Relaxed crystal structures

KNa2TaS4 (P-421c), relaxed in r2SCAN+rVV10:
{"group": "P-42_1c", "cell": {"a": 6.967, "c": 7.974}, "sites": [["Na", "4d", 0, 0.5, 0.3888], ["K", "2a", 0, 0, 0], ["Ta", "2b", 0, 0, 0.5], ["S", "8e", 0.2739, 0.3463, 0.1567]]}

KLi2TaS4 (I-42m), relaxed in r2SCAN+rVV10:
{"group": "I-42m", "cell": {"a": 6.668, "c": 8.368}, "sites": [["Li", "4d", 0, 0.5, 0.25], ["K", "2a", 0, 0, 0], ["Ta", "2b", 0, 0, 0.5], ["S", "8i", 0.1972, 0.1972, 0.343]]}

RbNa2TaS4 (I-42m), relaxed in r2SCAN:
{"group": "I-42m", "cell": {"a": 7.214, "c": 8.668}, "sites": [["Na", "4d", 0, 0.5, 0.25], ["Rb", "2a", 0, 0, 0], ["Ta", "2b", 0, 0, 0.5], ["S", "8i", 0.1841, 0.1841, 0.3509]]}

Na3TaS4 (I-42m), relaxed in r2SCAN+rVV10:
{"group": "I-42m", "cell": {"a": 6.138, "c": 11.71}, "sites": [["Na", "4d", 0, 0.5, 0.25], ["Na", "2a", 0, 0, 0], ["Ta", "2b", 0, 0, 0.5], ["S", "8i", 0.2152, 0.2152, 0.389]]}
